Relaxed crystal structures

Cu6GeO8 (R-3m), relaxed in r2SCAN+U:
{"group": "R-3m", "cell": {"a": 6.13, "c": 17.276}, "sites": [["Cu", "9d", 0.5, 0, 0.5], ["Cu", "9e", 0.5, 0, 0], ["Ge", "3a", 0, 0, 0], ["O", "6c", 0, 0, 0.1557], ["O", "18h", 0.1651, 0.8349, 0.7174]]}
